Relaxed structures from a DFT study of a vacancy of Ga in GaN (P63mc)

They can include metastable forms and reference structures, such as a clean host or a free molecule. Learned potentials proposed many of the starting structures, and made any amorphous part.

A periodic cell (Ga77N78, net moment 3 μB), relaxed in HSE06:
155
Lattice="11.1438 -2.7574 5.1846 -1.592 -8.2721 10.3692 6.3679 -5.5148 -10.3692" pbc="T T T"
N 7.962 -6.447 -8.409
Ga 6.368 -7.357 -7.768
N 6.367 -7.355 -5.819
N 9.551 -7.357 -5.822
N 12.728 -7.351 -5.821
N 4.767 -4.603 -5.821
Ga 6.371 -9.194 -5.187
Ga 4.774 -6.438 -5.181
Ga 7.959 -6.438 -5.183
Ga 11.138 -6.435 -5.183
N 6.372 -9.196 -3.237
N 9.553 -9.192 -3.229
N 12.736 -9.193 -3.23
N 15.918 -9.204 -3.225
N 4.776 -6.44 -3.227
N 7.958 -6.438 -3.229
N 11.14 -6.436 -3.23
N 3.183 -3.679 -3.228
N 6.366 -3.679 -3.24
Ga 4.777 -10.123 -2.611
Ga 7.961 -10.112 -2.594
Ga 11.144 -10.112 -2.592
Ga 14.323 -10.117 -2.591
Ga 6.368 -7.36 -2.59
Ga 9.55 -7.354 -2.591
Ga 12.729 -7.356 -2.589
Ga 15.9 -7.366 -2.605
Ga 4.777 -4.599 -2.595
Ga 7.956 -4.597 -2.597
N 6.533 -12.964 -0.698
N 4.777 -9.926 -0.697
N 7.972 -10.106 -0.638
N 11.148 -10.11 -0.637
N 14.327 -10.113 -0.638
N 3.178 -7.35 -0.635
N 6.378 -7.351 -0.635
N 9.555 -7.351 -0.637
N 12.735 -7.354 -0.636
N 4.78 -4.603 -0.639
N 7.96 -4.594 -0.642
N 11.144 -4.597 -0.641
N 3.187 -1.851 -0.635
Ga 14.327 -11.951 -0.004
Ga 7.975 -11.926 0.019
Ga 11.15 -11.948 0.001
Ga 6.397 -9.193 0.018
Ga 9.562 -9.187 0.002
Ga 12.739 -9.192 0.002
Ga 4.778 -6.442 -0.001
Ga 7.965 -6.429 0.001
Ga 11.145 -6.434 0.001
Ga 14.326 -6.436 0.003
Ga 3.189 -3.687 0
Ga 6.368 -3.678 0
Ga 9.552 -3.679 -0.006
Ga 1.58 -0.947 0.017
N 14.325 -11.953 1.947
N 9.556 -3.68 1.945
N 9.553 -14.708 1.955
N 7.969 -11.946 1.961
N 11.146 -11.949 1.955
N 3.175 -9.187 1.96
N 6.377 -9.187 1.961
N 9.553 -9.192 1.957
N 12.737 -9.194 1.956
N 1.59 -6.434 1.955
N 4.777 -6.436 1.954
N 7.963 -6.431 1.956
N 11.145 -6.437 1.956
N 3.187 -3.682 1.954
N 6.371 -3.677 1.955
N 4.775 -11.951 2.131
Ga 6.386 -12.881 2.578
Ga 9.559 -12.871 2.594
Ga 12.738 -12.87 2.59
Ga 4.775 -10.09 2.579
Ga 7.963 -10.11 2.602
Ga 11.145 -10.111 2.594
Ga 14.328 -10.118 2.595
Ga 9.553 -7.354 2.593
Ga 12.737 -7.356 2.593
Ga 3.183 -7.348 2.594
Ga 6.372 -7.348 2.594
Ga 1.593 -4.596 2.591
Ga 4.78 -4.598 2.593
Ga 7.966 -4.592 2.595
Ga 11.144 -4.597 2.59
Ga 3.19 -1.846 2.594
Ga 6.373 -1.838 2.593
N 14.169 -15.717 4.488
N 6.374 -12.875 4.547
N 9.55 -12.869 4.548
N 12.726 -12.863 4.546
N 4.774 -10.103 4.548
N 11.141 -10.11 4.548
N 3.185 -7.352 4.546
N 6.367 -7.354 4.548
N 9.551 -7.357 4.548
N 12.736 -7.356 4.547
N 1.595 -4.595 4.544
N 4.779 -4.596 4.547
N 7.96 -4.605 4.549
N 11.144 -4.608 4.546
N 1.592 -10.112 4.551
N 7.959 -10.112 4.552
Ga 12.724 -14.684 5.202
Ga 4.774 -11.951 5.167
Ga 7.958 -11.951 5.185
Ga 14.301 -11.951 5.203
Ga 11.136 -11.946 5.187
Ga 3.182 -9.19 5.187
Ga 6.365 -9.192 5.185
Ga 9.55 -9.193 5.187
Ga 12.732 -9.191 5.186
Ga 1.594 -6.433 5.18
Ga 4.776 -6.434 5.185
Ga 7.958 -6.44 5.186
Ga 11.143 -6.443 5.186
Ga 3.187 -3.679 5.185
Ga 6.373 -3.675 5.184
Ga 9.566 -3.698 5.202
N 12.725 -14.704 7.145
N 7.958 -11.951 7.139
N 11.142 -11.95 7.141
N 3.18 -9.191 7.142
N 6.365 -9.194 7.139
N 9.55 -9.194 7.14
N 1.592 -6.432 7.131
N 4.774 -6.435 7.139
N 7.958 -6.439 7.14
N 11.143 -6.436 7.14
Ga 9.55 -12.87 7.775
Ga 12.733 -12.868 7.786
Ga 1.588 -10.111 7.779
Ga 4.772 -10.115 7.773
Ga 7.957 -10.113 7.774
Ga 11.143 -10.112 7.776
Ga 3.18 -7.352 7.779
Ga 6.364 -7.356 7.775
Ga 9.551 -7.355 7.776
Ga -0.008 -7.35 7.757
N 4.773 -10.113 9.728
N 7.959 -10.111 9.728
N 11.145 -10.112 9.73
N 3.193 -7.351 9.734
N 6.369 -7.355 9.727
N 9.553 -7.354 9.73
Ga 11.142 -11.952 10.366
Ga 3.181 -9.192 10.368
Ga 6.364 -9.193 10.363
Ga 9.551 -9.193 10.357
N 11.14 -11.953 12.317
N 6.368 -9.189 12.314
N 9.552 -9.194 12.316
Ga 7.968 -10.107 12.944

A periodic cell (Ga77N78, charge +1), relaxed in HSE06:
155
Lattice="11.1438 -2.7574 5.1846 -1.592 -8.2721 10.3692 6.3679 -5.5148 -10.3692" pbc="T T T"
N 7.959 -6.435 -8.413
Ga 6.369 -7.354 -7.779
N 9.554 -7.35 -5.823
N 12.736 -7.352 -5.822
N 6.375 -7.346 -5.823
N 4.781 -4.6 -5.825
Ga 6.422 -9.169 -5.159
Ga 9.568 -9.183 -5.183
Ga 4.778 -6.434 -5.185
Ga 7.969 -6.425 -5.185
Ga 11.145 -6.433 -5.184
N 6.377 -9.187 -3.223
N 9.552 -9.192 -3.23
N 12.735 -9.191 -3.231
N 15.919 -9.196 -3.227
N 4.777 -6.435 -3.231
N 7.963 -6.432 -3.232
N 11.144 -6.436 -3.23
N 3.187 -3.681 -3.233
N 6.37 -3.676 -3.231
Ga 4.776 -10.051 -2.578
Ga 7.968 -10.106 -2.575
Ga 11.145 -10.108 -2.592
Ga 14.325 -10.11 -2.595
Ga 9.553 -7.353 -2.592
Ga 12.736 -7.354 -2.593
Ga 15.921 -7.355 -2.594
Ga 6.373 -7.34 -2.588
Ga 4.779 -4.596 -2.593
Ga 7.961 -4.595 -2.597
N 6.374 -12.872 -0.629
N 4.775 -10.102 -0.629
N 7.959 -10.11 -0.63
N 11.141 -10.108 -0.638
N 14.322 -10.1 -0.639
N 3.186 -7.352 -0.64
N 6.367 -7.354 -0.638
N 9.55 -7.355 -0.638
N 12.736 -7.352 -0.639
N 4.778 -4.596 -0.64
N 7.955 -4.604 -0.64
N 11.144 -4.605 -0.64
N 3.182 -1.841 -0.639
Ga 4.775 -11.949 -0.002
Ga 7.962 -11.946 0.008
Ga 11.131 -11.94 0.003
Ga 14.276 -11.923 0.024
Ga 3.179 -9.186 0.007
Ga 6.37 -9.189 0.008
Ga 9.551 -9.191 0.004
Ga 12.728 -9.184 0.001
Ga 4.776 -6.432 0
Ga 7.957 -6.444 0.001
Ga 11.143 -6.448 0.001
Ga 14.334 -6.447 -0.001
Ga 3.187 -3.679 0
Ga 6.366 -3.678 -0.001
Ga 9.557 -3.732 0.022
Ga 1.592 -0.926 0.007
N 4.774 -11.95 1.949
N 1.597 -6.429 1.943
N 9.548 -14.706 1.952
N 7.959 -11.948 1.957
N 11.144 -11.949 1.956
N 14.319 -11.943 1.96
N 3.181 -9.19 1.958
N 6.366 -9.193 1.958
N 9.551 -9.192 1.957
N 12.733 -9.19 1.954
N 4.775 -6.433 1.952
N 7.959 -6.437 1.954
N 11.143 -6.433 1.955
N 3.185 -3.676 1.954
N 6.368 -3.676 1.952
N 9.552 -3.686 1.958
Ga 6.365 -12.868 2.589
Ga 9.55 -12.869 2.59
Ga 12.73 -12.864 2.606
Ga 4.773 -10.113 2.589
Ga 7.959 -10.11 2.592
Ga 11.143 -10.11 2.592
Ga 14.325 -10.097 2.595
Ga 3.186 -7.351 2.589
Ga 6.365 -7.354 2.588
Ga 9.551 -7.354 2.592
Ga 12.737 -7.352 2.589
Ga 1.596 -4.594 2.586
Ga 4.776 -4.596 2.59
Ga 7.95 -4.604 2.594
Ga 11.143 -4.602 2.606
Ga 3.183 -1.838 2.593
Ga 6.354 -1.841 2.597
N 6.367 -12.866 4.542
N 9.553 -12.87 4.541
N 1.599 -10.122 4.546
N 4.773 -10.112 4.543
N 7.96 -10.11 4.549
N 11.146 -10.111 4.549
N 3.196 -7.353 4.546
N 6.369 -7.352 4.54
N 9.554 -7.352 4.549
N 12.74 -7.351 4.541
N 1.603 -4.591 4.546
N 4.78 -4.594 4.545
N 7.96 -4.594 4.544
N 14.321 -15.63 4.554
N 12.738 -12.869 4.551
N 11.144 -4.594 4.55
Ga 12.73 -14.705 5.192
Ga 7.961 -11.954 5.171
Ga 11.142 -11.954 5.176
Ga 4.777 -11.949 5.183
Ga 3.186 -9.193 5.183
Ga 6.362 -9.189 5.17
Ga 9.552 -9.191 5.167
Ga 12.741 -9.187 5.174
Ga 1.64 -6.401 5.21
Ga 4.788 -6.43 5.184
Ga 7.957 -6.432 5.173
Ga 11.151 -6.434 5.176
Ga 6.37 -3.675 5.185
Ga 9.55 -3.684 5.192
N 12.736 -14.708 7.142
N 7.963 -11.956 7.124
N 11.142 -11.956 7.128
N 3.183 -9.191 7.138
N 6.362 -9.185 7.124
N 9.552 -9.192 7.147
N 1.601 -6.429 7.146
N 4.778 -6.432 7.138
N 7.954 -6.432 7.127
N 11.152 -6.434 7.128
Ga 7.955 -10.113 7.718
Ga 11.148 -10.113 7.722
Ga 9.552 -7.35 7.722
Ga 9.552 -12.871 7.769
Ga 12.735 -12.871 7.774
Ga 1.602 -10.122 7.78
Ga 4.776 -10.111 7.771
Ga 0.052 -7.383 7.791
Ga 3.197 -7.356 7.781
Ga 6.368 -7.352 7.769
N 7.749 -10.231 9.648
N 11.355 -10.233 9.653
N 4.765 -10.11 9.728
N 3.182 -7.352 9.732
N 6.359 -7.347 9.729
N 9.552 -7.11 9.653
Ga 11.14 -12.008 10.393
Ga 3.172 -9.19 10.37
Ga 6.321 -9.157 10.392
N 11.145 -11.96 12.329
N 6.358 -9.187 12.328
N 9.553 -9.191 12.579
Ga 7.909 -10.14 12.974

A periodic cell (Ga77N78, charge -2, net moment 1 μB), relaxed in HSE06:
155
Lattice="11.1438 -2.7574 5.1846 -1.592 -8.2721 10.3692 6.3679 -5.5148 -10.3692" pbc="T T T"
N 7.965 -6.434 -8.415
Ga 6.362 -7.359 -7.772
N 6.375 -7.352 -5.824
N 12.734 -7.356 -5.823
N 9.558 -7.348 -5.821
N 4.802 -4.581 -5.812
Ga 6.316 -9.21 -5.197
Ga 4.736 -6.477 -5.196
Ga 7.948 -6.442 -5.186
Ga 11.147 -6.434 -5.18
N 6.372 -9.193 -3.228
N 9.555 -9.19 -3.227
N 12.728 -9.192 -3.25
N 15.931 -9.194 -3.249
N 4.778 -6.431 -3.228
N 7.959 -6.434 -3.228
N 11.145 -6.434 -3.228
N 3.187 -3.677 -3.233
N 6.372 -3.67 -3.227
Ga 4.736 -10.093 -2.633
Ga 7.951 -10.106 -2.601
Ga 11.152 -10.107 -2.594
Ga 6.354 -7.362 -2.603
Ga 9.551 -7.352 -2.594
Ga 12.738 -7.369 -2.576
Ga 15.92 -7.373 -2.574
Ga 4.776 -4.608 -2.603
Ga 7.959 -4.597 -2.594
Ga 14.332 -10.11 -2.539
N 14.315 -9.954 -0.694
N 6.37 -12.874 -0.639
N 4.796 -10.125 -0.623
N 7.963 -10.109 -0.638
N 11.137 -10.097 -0.64
N 6.365 -7.352 -0.638
N 3.179 -7.328 -0.622
N 9.545 -7.347 -0.638
N 12.71 -7.324 -0.63
N 4.777 -4.592 -0.64
N 7.96 -4.595 -0.637
N 11.139 -4.592 -0.635
N 3.191 -1.837 -0.638
Ga 4.777 -11.946 0.002
Ga 7.952 -11.945 -0.003
Ga 11.125 -11.905 0.028
Ga 6.363 -9.196 -0.006
Ga 9.553 -9.185 -0.004
Ga 12.773 -9.207 -0.007
Ga 14.333 -6.455 -0.012
Ga 4.767 -6.436 -0.006
Ga 7.952 -6.435 -0.005
Ga 11.139 -6.428 0.002
Ga 3.183 -3.678 -0.002
Ga 6.365 -3.681 -0.003
Ga 1.594 -0.921 0.001
N 3.182 -9.193 1.935
N 7.959 -6.432 1.95
N 9.553 -14.705 1.955
N 4.775 -11.955 1.959
N 7.957 -11.95 1.953
N 11.132 -11.946 1.964
N 6.371 -9.189 1.955
N 9.551 -9.19 1.953
N 12.727 -9.182 1.957
N 1.583 -6.428 1.961
N 4.777 -6.433 1.955
N 11.14 -6.429 1.956
N 3.183 -3.676 1.952
N 6.366 -3.677 1.951
N 9.552 -3.675 1.953
N 14.31 -11.959 2.131
Ga 6.365 -12.87 2.596
Ga 9.552 -12.866 2.597
Ga 12.763 -12.851 2.589
Ga 14.323 -10.154 2.553
Ga 4.769 -10.11 2.578
Ga 7.961 -10.11 2.587
Ga 11.155 -10.105 2.594
Ga 3.176 -7.358 2.579
Ga 6.367 -7.351 2.589
Ga 9.553 -7.352 2.589
Ga 12.738 -7.359 2.585
Ga 1.577 -4.589 2.608
Ga 4.772 -4.596 2.589
Ga 7.962 -4.593 2.589
Ga 11.147 -4.593 2.589
Ga 3.183 -1.839 2.594
Ga 6.371 -1.837 2.596
N 14.327 -15.624 4.548
N 6.375 -12.867 4.55
N 1.604 -10.123 4.544
N 4.784 -10.103 4.539
N 7.963 -10.112 4.538
N 11.145 -10.11 4.548
N 3.187 -7.356 4.539
N 9.555 -7.352 4.537
N 6.374 -7.348 4.542
N 12.736 -7.346 4.542
N 4.785 -4.594 4.538
N 7.966 -4.593 4.536
N 11.149 -4.592 4.538
N 9.548 -12.867 4.551
N 12.706 -12.886 4.577
N 1.624 -4.588 4.554
Ga 14.326 -11.95 5.124
Ga 12.733 -14.71 5.197
Ga 4.779 -11.945 5.183
Ga 7.96 -11.948 5.187
Ga 11.143 -11.948 5.195
Ga 3.186 -9.193 5.177
Ga 6.373 -9.19 5.172
Ga 9.555 -9.19 5.185
Ga 12.739 -9.187 5.188
Ga 1.583 -6.427 5.172
Ga 4.773 -6.431 5.17
Ga 7.97 -6.428 5.187
Ga 11.146 -6.43 5.184
Ga 3.19 -3.676 5.186
Ga 6.373 -3.679 5.185
Ga 9.557 -3.674 5.186
N 7.959 -11.95 7.141
N 11.141 -11.948 7.149
N 3.19 -9.189 7.139
N 6.373 -9.193 7.122
N 9.547 -9.2 7.119
N 1.596 -6.435 7.137
N 4.776 -6.429 7.122
N 7.97 -6.429 7.125
N 11.15 -6.426 7.118
N 12.737 -14.719 7.151
Ga 6.395 -7.336 7.73
Ga 9.554 -12.868 7.781
Ga 12.741 -12.872 7.769
Ga 1.598 -10.115 7.774
Ga 4.786 -10.105 7.776
Ga 7.967 -10.104 7.775
Ga 11.133 -10.102 7.793
Ga -0.002 -7.351 7.769
Ga 9.555 -7.352 7.83
Ga 3.19 -7.346 7.773
N 6.145 -7.478 9.638
N 4.779 -10.115 9.733
N 7.966 -10.119 9.728
N 11.161 -10.149 9.739
N 9.685 -7.446 9.674
N 3.178 -7.348 9.732
Ga 11.156 -11.962 10.367
Ga 7.965 -11.945 10.369
Ga 3.191 -9.186 10.369
Ga 6.397 -9.223 10.397
Ga 9.561 -9.154 10.362
N 11.151 -11.956 12.325
N 6.366 -9.201 12.332
N 9.558 -9.205 12.327
Ga 7.97 -10.101 12.964

A periodic cell (Ga77N78, charge -1, net moment 2 μB), relaxed in HSE06:
155
Lattice="11.1438 -2.7574 5.1846 -1.592 -8.2721 10.3692 6.3679 -5.5148 -10.3692" pbc="T T T"
N 7.963 -6.434 -8.414
Ga 6.363 -7.349 -7.776
N 12.732 -7.356 -5.822
N 6.375 -7.343 -5.824
N 9.553 -7.349 -5.82
N 4.796 -4.58 -5.815
Ga 6.39 -9.151 -5.155
Ga 9.558 -9.187 -5.182
Ga 4.734 -6.463 -5.193
Ga 7.956 -6.427 -5.182
Ga 11.146 -6.434 -5.18
N 6.373 -9.191 -3.219
N 9.55 -9.19 -3.229
N 12.726 -9.192 -3.249
N 15.93 -9.193 -3.247
N 4.778 -6.433 -3.229
N 7.959 -6.433 -3.227
N 11.143 -6.434 -3.227
N 3.185 -3.676 -3.233
N 6.37 -3.672 -3.227
Ga 4.742 -10.096 -2.605
Ga 7.958 -10.108 -2.587
Ga 11.149 -10.106 -2.592
Ga 6.356 -7.351 -2.591
Ga 9.55 -7.351 -2.591
Ga 12.736 -7.366 -2.578
Ga 15.919 -7.367 -2.577
Ga 4.773 -4.607 -2.602
Ga 7.957 -4.595 -2.593
Ga 14.328 -10.096 -2.545
N 14.328 -9.995 -0.69
N 6.37 -12.872 -0.634
N 4.795 -10.124 -0.618
N 7.965 -10.108 -0.633
N 11.139 -10.1 -0.641
N 6.366 -7.353 -0.634
N 3.181 -7.341 -0.633
N 9.547 -7.347 -0.637
N 12.717 -7.336 -0.631
N 4.775 -4.596 -0.64
N 7.957 -4.596 -0.637
N 11.139 -4.591 -0.635
N 3.187 -1.837 -0.639
Ga 4.776 -11.949 0.008
Ga 7.954 -11.946 0.003
Ga 11.123 -11.908 0.029
Ga 6.366 -9.195 0.002
Ga 9.557 -9.185 0.001
Ga 12.779 -9.22 -0.009
Ga 4.764 -6.439 -0.008
Ga 7.954 -6.436 -0.001
Ga 11.143 -6.433 0.002
Ga 14.33 -6.449 -0.01
Ga 3.183 -3.678 -0.005
Ga 6.361 -3.684 -0.001
Ga 9.549 -3.684 0.003
Ga 1.594 -0.921 0.002
N 3.181 -9.194 1.941
N 9.551 -14.706 1.955
N 4.775 -11.954 1.962
N 7.959 -11.95 1.957
N 11.138 -11.949 1.965
N 6.371 -9.19 1.959
N 9.553 -9.191 1.956
N 12.734 -9.19 1.954
N 1.585 -6.43 1.957
N 4.774 -6.434 1.954
N 7.959 -6.433 1.954
N 11.142 -6.432 1.957
N 3.181 -3.675 1.951
N 6.364 -3.678 1.952
N 9.551 -3.676 1.955
N 14.327 -11.976 2.076
Ga 14.327 -10.166 2.543
Ga 6.366 -12.867 2.596
Ga 9.555 -12.867 2.598
Ga 12.769 -12.854 2.581
Ga 4.77 -10.111 2.583
Ga 7.962 -10.11 2.589
Ga 11.157 -10.108 2.592
Ga 3.179 -7.359 2.579
Ga 6.366 -7.352 2.588
Ga 9.553 -7.352 2.589
Ga 12.741 -7.365 2.582
Ga 1.587 -4.592 2.593
Ga 4.772 -4.597 2.586
Ga 7.959 -4.594 2.589
Ga 11.147 -4.595 2.589
Ga 3.183 -1.838 2.594
Ga 6.366 -1.839 2.598
N 1.597 -10.113 4.544
N 4.779 -10.102 4.542
N 7.962 -10.11 4.543
N 11.144 -10.111 4.549
N 3.179 -7.353 4.54
N 9.552 -7.351 4.544
N 12.736 -7.35 4.541
N 6.368 -7.348 4.543
N 1.6 -4.591 4.549
N 4.774 -4.594 4.537
N 7.961 -4.592 4.538
N 11.148 -4.592 4.539
N 14.327 -15.625 4.553
N 6.373 -12.862 4.55
N 9.549 -12.868 4.552
N 12.715 -12.883 4.568
Ga 14.326 -11.952 5.141
Ga 12.731 -14.708 5.195
Ga 11.146 -11.952 5.189
Ga 4.776 -11.943 5.185
Ga 7.961 -11.947 5.187
Ga 3.184 -9.192 5.18
Ga 6.369 -9.191 5.172
Ga 9.555 -9.194 5.175
Ga 12.742 -9.193 5.179
Ga 1.591 -6.431 5.184
Ga 4.769 -6.431 5.171
Ga 7.961 -6.425 5.175
Ga 11.15 -6.43 5.172
Ga 6.367 -3.677 5.184
Ga 9.554 -3.675 5.186
N 12.734 -14.716 7.149
N 7.959 -11.947 7.142
N 11.14 -11.947 7.147
N 3.187 -9.188 7.139
N 6.371 -9.193 7.125
N 9.548 -9.193 7.127
N 1.593 -6.433 7.14
N 4.771 -6.428 7.122
N 7.959 -6.426 7.128
N 11.147 -6.428 7.123
Ga 6.377 -7.34 7.729
Ga 9.541 -7.34 7.73
Ga 9.552 -12.87 7.78
Ga 12.739 -12.873 7.77
Ga 1.596 -10.115 7.774
Ga 4.78 -10.108 7.776
Ga 7.959 -10.107 7.772
Ga 11.14 -10.108 7.778
Ga 0.003 -7.355 7.782
Ga 3.188 -7.349 7.777
N 6.152 -7.478 9.643
N 9.768 -7.48 9.644
N 4.773 -10.118 9.732
N 7.959 -10.116 9.73
N 11.147 -10.12 9.734
N 3.177 -7.349 9.733
Ga 11.151 -11.96 10.368
Ga 3.186 -9.188 10.37
Ga 6.377 -9.228 10.404
Ga 9.543 -9.232 10.404
N 11.149 -11.951 12.323
N 6.364 -9.204 12.335
N 9.556 -9.205 12.336
Ga 7.959 -10.108 12.975

A periodic cell (Ga77N78, charge +1, net moment 4 μB), relaxed in HSE06:
155
Lattice="11.1438 -2.7574 5.1846 -1.592 -8.2721 10.3692 6.3679 -5.5148 -10.3692" pbc="T T T"
N 7.962 -6.446 -8.412
Ga 6.366 -7.356 -7.77
N 6.368 -7.354 -5.821
N 9.551 -7.355 -5.825
N 12.728 -7.349 -5.823
N 4.767 -4.602 -5.824
Ga 6.373 -9.191 -5.188
Ga 4.776 -6.435 -5.183
Ga 7.961 -6.435 -5.185
Ga 11.14 -6.432 -5.185
N 6.372 -9.195 -3.24
N 9.553 -9.191 -3.232
N 12.736 -9.192 -3.233
N 15.918 -9.203 -3.227
N 4.776 -6.439 -3.23
N 7.958 -6.436 -3.232
N 11.139 -6.434 -3.232
N 3.184 -3.677 -3.231
N 6.366 -3.678 -3.243
Ga 4.776 -10.123 -2.612
Ga 7.961 -10.112 -2.595
Ga 11.144 -10.112 -2.593
Ga 14.323 -10.116 -2.592
Ga 6.367 -7.361 -2.591
Ga 9.549 -7.354 -2.593
Ga 12.728 -7.355 -2.591
Ga 15.899 -7.366 -2.608
Ga 4.776 -4.6 -2.596
Ga 7.954 -4.598 -2.599
N 6.534 -12.961 -0.7
N 4.778 -9.923 -0.7
N 7.974 -10.104 -0.64
N 11.15 -10.109 -0.64
N 14.328 -10.112 -0.64
N 12.735 -7.353 -0.638
N 3.178 -7.349 -0.637
N 6.379 -7.35 -0.638
N 9.556 -7.349 -0.639
N 4.781 -4.601 -0.642
N 7.961 -4.593 -0.645
N 11.145 -4.596 -0.644
N 3.187 -1.849 -0.638
Ga 7.976 -11.923 0.017
Ga 11.152 -11.945 0
Ga 14.329 -11.948 -0.005
Ga 6.399 -9.192 0.017
Ga 9.563 -9.185 0.001
Ga 12.74 -9.19 0.001
Ga 4.78 -6.439 -0.003
Ga 7.967 -6.427 0
Ga 11.147 -6.431 0
Ga 14.328 -6.433 0.001
Ga 3.19 -3.683 -0.002
Ga 6.37 -3.675 -0.001
Ga 1.581 -0.943 0.016
N 14.326 -11.952 1.944
N 9.556 -3.678 1.943
N 9.553 -14.707 1.952
N 7.97 -11.945 1.959
N 11.147 -11.948 1.953
N 3.175 -9.186 1.958
N 6.377 -9.185 1.959
N 9.553 -9.191 1.954
N 12.738 -9.193 1.954
N 1.59 -6.433 1.952
N 4.778 -6.435 1.951
N 7.964 -6.43 1.953
N 11.145 -6.435 1.953
N 3.188 -3.681 1.951
N 6.371 -3.676 1.953
N 4.774 -11.951 2.128
Ga 6.386 -12.88 2.575
Ga 9.558 -12.87 2.593
Ga 12.737 -12.87 2.589
Ga 4.775 -10.091 2.576
Ga 7.962 -10.11 2.601
Ga 11.145 -10.111 2.592
Ga 14.327 -10.118 2.594
Ga 9.552 -7.354 2.592
Ga 12.736 -7.356 2.592
Ga 3.182 -7.349 2.592
Ga 6.371 -7.348 2.593
Ga 1.592 -4.596 2.59
Ga 4.78 -4.598 2.592
Ga 7.965 -4.592 2.594
Ga 11.143 -4.597 2.589
Ga 3.189 -1.845 2.593
Ga 6.372 -1.837 2.593
N 14.17 -15.714 4.487
N 6.374 -12.873 4.544
N 9.551 -12.867 4.546
N 12.726 -12.861 4.544
N 1.592 -10.11 4.548
N 4.774 -10.102 4.544
N 7.96 -10.11 4.55
N 11.142 -10.109 4.546
N 3.185 -7.35 4.543
N 6.368 -7.353 4.545
N 9.552 -7.356 4.545
N 12.736 -7.354 4.545
N 1.596 -4.594 4.541
N 4.78 -4.595 4.544
N 7.961 -4.603 4.547
N 11.145 -4.606 4.544
Ga 12.726 -14.683 5.201
Ga 4.775 -11.948 5.164
Ga 7.959 -11.949 5.183
Ga 11.138 -11.944 5.185
Ga 14.302 -11.95 5.201
Ga 3.184 -9.187 5.185
Ga 6.367 -9.19 5.184
Ga 9.552 -9.19 5.185
Ga 12.734 -9.188 5.185
Ga 1.596 -6.43 5.179
Ga 4.778 -6.431 5.184
Ga 7.96 -6.437 5.185
Ga 11.145 -6.44 5.185
Ga 3.188 -3.676 5.184
Ga 6.374 -3.672 5.183
Ga 9.568 -3.694 5.2
N 12.724 -14.703 7.143
N 7.958 -11.95 7.136
N 11.142 -11.949 7.138
N 3.18 -9.19 7.138
N 6.365 -9.193 7.136
N 9.55 -9.192 7.138
N 1.592 -6.43 7.128
N 4.774 -6.434 7.136
N 7.958 -6.438 7.137
N 11.143 -6.435 7.137
Ga 9.549 -12.87 7.774
Ga 12.732 -12.869 7.784
Ga 1.587 -10.111 7.778
Ga 4.77 -10.115 7.772
Ga 7.956 -10.113 7.773
Ga 11.142 -10.112 7.775
Ga 3.179 -7.352 7.778
Ga 6.363 -7.356 7.774
Ga 9.55 -7.355 7.775
Ga -0.009 -7.349 7.756
N 4.774 -10.111 9.725
N 7.959 -10.11 9.725
N 11.146 -10.11 9.727
N 6.37 -7.353 9.724
N 9.554 -7.352 9.727
N 3.194 -7.349 9.731
Ga 7.962 -11.948 10.362
Ga 11.144 -11.949 10.365
Ga 3.183 -9.188 10.367
Ga 6.366 -9.189 10.362
Ga 9.553 -9.19 10.356
N 11.14 -11.951 12.314
N 6.368 -9.188 12.311
N 9.552 -9.193 12.313
Ga 7.968 -10.106 12.945
